Relaxed structures: Fm-3m TaN(100) on P-3m1 Er2O2Se(01-11)

9 cells of TaN(100) on 3 of Er2O2Se(01-11), with [02-1] along [10-1-1]; the film is strained by +2.4% and −4.9% in the plane and +0.9% along its normal. The learned potential PET-MAD placed the film on the substrate, for up to three pairs of terminations. DFT then relaxed up to 6 Å on each side of the interface, with the rest of the substrate held and the rest of the film rigid, and the same atoms of each slab alone.

The interface (42 Er, 54 N, 42 O, 21 Se and 54 Ta atoms), relaxed in r2SCAN+rVV10:
213
Lattice="5.6508 7.4627 0 -5.6508 7.4627 0 0 0 46.08" pbc="T T F"
O -1.884 4.42 6.582
O 1.883 4.42 6.582
O -0.001 11.883 6.582
Se -3.766 8.552 7.062
Se 0.001 8.552 7.062
Se 3.768 8.552 7.062
Er -0.001 3.428 7.191
Er -1.885 10.891 7.191
Er 1.883 10.891 7.191
Er -1.885 6.366 7.56
Er 1.882 6.366 7.56
Er -0.002 13.829 7.56
O -3.768 5.413 8.308
O -0.001 5.413 8.308
O 3.767 5.413 8.308
O 0.001 2.884 9.392
O -1.882 10.347 9.392
O 1.885 10.347 9.392
Er -3.767 9.358 10.14
Er 0 9.358 10.14
Er 3.767 9.358 10.14
Se -1.883 7.149 10.335
Se 1.884 7.149 10.335
Se 0 14.612 10.335
Er 0.001 4.901 10.469
Er -1.882 12.364 10.469
Er 1.885 12.364 10.469
O -1.882 3.903 11.182
O 1.885 3.903 11.182
O 0.001 11.366 11.182
O -3.767 8.917 12.442
O 0 8.917 12.442
O 3.767 8.917 12.442
Er 0 0.478 13.176
Er -1.884 7.941 13.176
Er 1.884 7.941 13.176
Se -3.767 5.705 13.299
Se 0 5.705 13.299
Se 3.767 5.705 13.299
Er -1.884 3.469 13.421
Er 1.884 3.469 13.421
Er 0 10.932 13.421
O 0 2.493 14.156
O -1.884 9.956 14.156
O 1.884 9.956 14.156
O 0 0.028 15.376
O -1.884 7.491 15.376
O 1.884 7.491 15.376
Er -3.767 6.515 16.11
Er 0 6.515 16.11
Er 3.767 6.515 16.11
Se -1.884 4.279 16.233
Se 1.884 4.279 16.233
Se 0 11.742 16.233
Er 0 2.043 16.355
Er -1.884 9.506 16.355
Er 1.884 9.506 16.355
O -3.767 8.53 17.09
O 0 8.53 17.09
O 3.767 8.53 17.09
O -3.767 6.064 18.31
O 0 6.064 18.31
O 3.767 6.064 18.31
Er -1.884 5.088 19.045
Er 1.884 5.088 19.045
Er 0 12.551 19.045
Se 0 2.853 19.167
Se -1.884 10.315 19.167
Se 1.884 10.315 19.167
Er -3.767 8.08 19.29
Er 0 8.079 19.29
Er 3.767 8.079 19.29
O -1.884 7.103 20.024
O 1.884 7.103 20.024
O 0 14.566 20.024
O -1.884 4.644 21.238
O 1.864 4.636 21.236
O 0.019 12.107 21.244
Er -1.873 11.131 21.947
Er -0.006 3.648 21.957
Er 1.876 11.136 21.976
Se -3.745 8.879 22.078
Se 3.742 8.889 22.094
Er -1.868 6.649 22.227
Er 1.867 6.652 22.227
Se 0.001 8.873 22.154
Er 0.003 14.132 22.236
O 3.756 5.696 22.902
O -3.736 5.703 22.969
O -0.016 5.652 22.979
O 0.022 3.15 24.123
O -1.863 10.667 24.084
O 1.816 10.692 24.17
Er -3.733 9.573 24.828
Er 3.714 9.723 24.888
Se -0.017 0.061 25.026
Er -0.044 9.839 24.998
Er 0.076 5.058 25.135
Er 3.668 5.247 25.086
Se 1.82 7.391 25.136
Er -3.807 5.223 25.166
Se -1.822 7.534 25.284
O -1.851 4.371 25.744
O -0.12 11.965 25.748
O 2.011 4.008 25.815
N 3.529 9.59 27.147
N -3.633 8.965 27.623
N 0.272 4.013 27.717
N 3.074 5.582 27.748
N 1.74 12.204 27.668
N -0.876 10.455 27.769
Ta 2.363 3.588 27.935
Ta -1.831 4.227 27.907
N 0.895 8.116 27.905
N -1.38 6.333 28.048
N 5.414 7.153 28.005
Ta 3.182 7.694 28.048
Ta -1.46 8.464 27.978
Ta 1.58 10.047 28.022
Ta -0.358 12.44 27.969
Ta -0.109 1.838 28.061
Ta -3.653 6.872 28.09
Ta 0.868 6.075 28.159
Ta 0.279 3.852 29.977
Ta 2.817 5.506 30.015
Ta -3.349 8.872 30.015
Ta -1.09 10.536 29.973
Ta 1.582 12.204 29.972
Ta -1.734 6.39 30.106
Ta 5.185 7.223 30.093
Ta 1.077 8.034 30.086
Ta 3.453 9.71 30.095
N 0.068 1.774 30.247
N -1.123 8.41 30.215
N 1.185 10.135 30.205
N -0.64 12.598 30.242
N 2.438 3.472 30.312
N -1.862 4.314 30.272
N 0.553 5.944 30.28
N -3.914 6.824 30.282
N 3.132 7.589 30.368
N 0.357 3.862 32.243
N -3.399 8.834 32.233
N -0.91 10.5 32.221
N 1.61 12.161 32.231
N 2.868 5.525 32.263
N -1.531 6.368 32.304
N 5.375 7.182 32.307
N 0.991 8.012 32.303
N 3.49 9.672 32.287
Ta 0.091 1.796 32.571
Ta 2.568 3.449 32.572
Ta -1.808 4.284 32.572
Ta 0.689 5.931 32.565
Ta -3.726 6.769 32.574
Ta 3.219 7.588 32.604
Ta -1.177 8.438 32.574
Ta 1.306 10.096 32.567
Ta -0.555 12.555 32.567
Ta -0.016 3.986 34.539
Ta 2.495 5.645 34.539
Ta -1.9 6.474 34.539
Ta 5.007 7.303 34.539
Ta 0.612 8.132 34.539
Ta -3.783 8.961 34.539
Ta 3.123 9.791 34.539
Ta -1.272 10.62 34.539
Ta 1.24 12.278 34.539
N -0.345 1.916 34.769
N 2.166 3.574 34.769
N -2.229 4.403 34.769
N 0.283 6.062 34.769
N -4.112 6.891 34.769
N 2.794 7.72 34.769
N -1.601 8.549 34.769
N 0.911 10.208 34.769
N -0.973 12.695 34.769
N 0.054 3.964 36.768
N 2.565 5.623 36.768
N -1.83 6.452 36.768
N 5.077 7.281 36.768
N 0.682 8.11 36.768
N -3.713 8.94 36.768
N 3.193 9.769 36.768
N -1.202 10.598 36.768
N 1.309 12.256 36.768
Ta -0.258 1.893 37.032
Ta 2.253 3.551 37.032
Ta -2.142 4.38 37.032
Ta 0.37 6.038 37.032
Ta -4.025 6.868 37.032
Ta 2.881 7.697 37.032
Ta -1.514 8.526 37.032
Ta 0.998 10.184 37.032
Ta -0.886 12.672 37.032
Ta -0.012 3.991 38.959
Ta 2.499 5.649 38.959
Ta -1.896 6.478 38.959
Ta 5.01 7.308 38.959
Ta 0.615 8.137 38.959
Ta -3.78 8.966 38.959
Ta 3.127 9.795 38.959
Ta -1.268 10.624 38.959
Ta 1.243 12.283 38.959
N -0.329 1.919 39.333
N 2.182 3.577 39.333
N -2.213 4.406 39.333
N 0.299 6.065 39.333
N -4.096 6.894 39.333
N 2.81 7.723 39.333
N -1.585 8.552 39.333
N 0.927 10.211 39.333
N -0.957 12.698 39.333

The strained slab of Fm-3m TaN(100) alone (54 N and 54 Ta atoms), relaxed in r2SCAN+rVV10:
108
Lattice="5.6508 7.4627 0 -5.6508 7.4627 0 0 0 25.6" pbc="T T F"
N 0.615 3.723 7.013
N 3.125 5.382 7.008
N -1.267 6.209 7.018
N 1.245 7.87 7.013
N -3.152 8.695 7.018
N 3.755 9.527 7.024
N -0.647 10.357 7.027
N 1.868 12.013 7.028
N -0.014 14.502 7.021
Ta 0.331 1.643 7.414
Ta -1.547 4.134 7.415
Ta 0.966 5.793 7.411
Ta -3.433 6.616 7.416
Ta 3.464 7.451 7.415
Ta -0.928 8.281 7.412
Ta 1.589 9.936 7.417
Ta -2.824 10.768 7.414
Ta -0.317 12.429 7.416
Ta 0.405 3.788 9.337
Ta 2.926 5.445 9.342
Ta -1.482 6.276 9.339
Ta 1.032 7.934 9.337
Ta -3.36 8.763 9.341
Ta 3.537 9.594 9.343
Ta -0.858 10.42 9.342
Ta 1.654 12.082 9.339
Ta -0.22 14.568 9.34
N 0.082 1.722 9.576
N -1.801 4.208 9.579
N 0.717 5.865 9.574
N -3.683 6.696 9.581
N 3.226 7.525 9.579
N -1.17 8.352 9.577
N 1.333 10.014 9.582
N -3.057 10.842 9.581
N -0.542 12.499 9.582
N 0.494 3.766 11.565
N 3.007 5.424 11.564
N -1.387 6.252 11.566
N 1.121 7.912 11.564
N -3.272 8.741 11.565
N 3.635 9.57 11.567
N -0.759 10.397 11.568
N 1.75 12.058 11.566
N -0.13 14.544 11.567
Ta 0.201 1.689 11.854
Ta -1.682 4.176 11.856
Ta 0.829 5.836 11.854
Ta -3.566 6.664 11.854
Ta 3.343 7.493 11.854
Ta -1.053 8.321 11.857
Ta 1.455 9.982 11.854
Ta -2.938 10.809 11.855
Ta -0.425 12.467 11.856
Ta 0.121 3.891 13.821
Ta 2.632 5.549 13.821
Ta -1.763 6.378 13.821
Ta 5.144 7.207 13.821
Ta 0.748 8.037 13.821
Ta -3.647 8.866 13.821
Ta 3.26 9.695 13.821
Ta -1.135 10.524 13.821
Ta 1.376 12.183 13.821
N -0.209 1.82 14.051
N 2.303 3.479 14.051
N -2.092 4.308 14.051
N 0.419 5.966 14.051
N -3.976 6.795 14.051
N 2.931 7.625 14.051
N -1.464 8.454 14.051
N 1.047 10.112 14.051
N -0.836 12.6 14.051
N 0.19 3.869 16.05
N 2.702 5.527 16.05
N -1.693 6.357 16.05
N 5.213 7.186 16.05
N 0.818 8.015 16.05
N -3.577 8.844 16.05
N 3.33 9.673 16.05
N -1.065 10.502 16.05
N 1.446 12.161 16.05
Ta -0.121 1.797 16.314
Ta 2.39 3.455 16.314
Ta -2.005 4.285 16.314
Ta 0.506 5.943 16.314
Ta -3.889 6.772 16.314
Ta 3.018 7.601 16.314
Ta -1.377 8.431 16.314
Ta 1.134 10.089 16.314
Ta -0.749 12.576 16.314
Ta 0.124 3.895 18.241
Ta 2.636 5.554 18.241
Ta -1.76 6.383 18.241
Ta 5.147 7.212 18.241
Ta 0.752 8.041 18.241
Ta -3.643 8.871 18.241
Ta 3.263 9.7 18.241
Ta -1.132 10.529 18.241
Ta 1.38 12.187 18.241
N -0.193 1.823 18.614
N 2.319 3.482 18.614
N -2.076 4.311 18.614
N 0.435 5.969 18.614
N -3.96 6.798 18.614
N 2.947 7.628 18.614
N -1.448 8.457 18.614
N 1.063 10.115 18.614
N -0.82 12.603 18.614
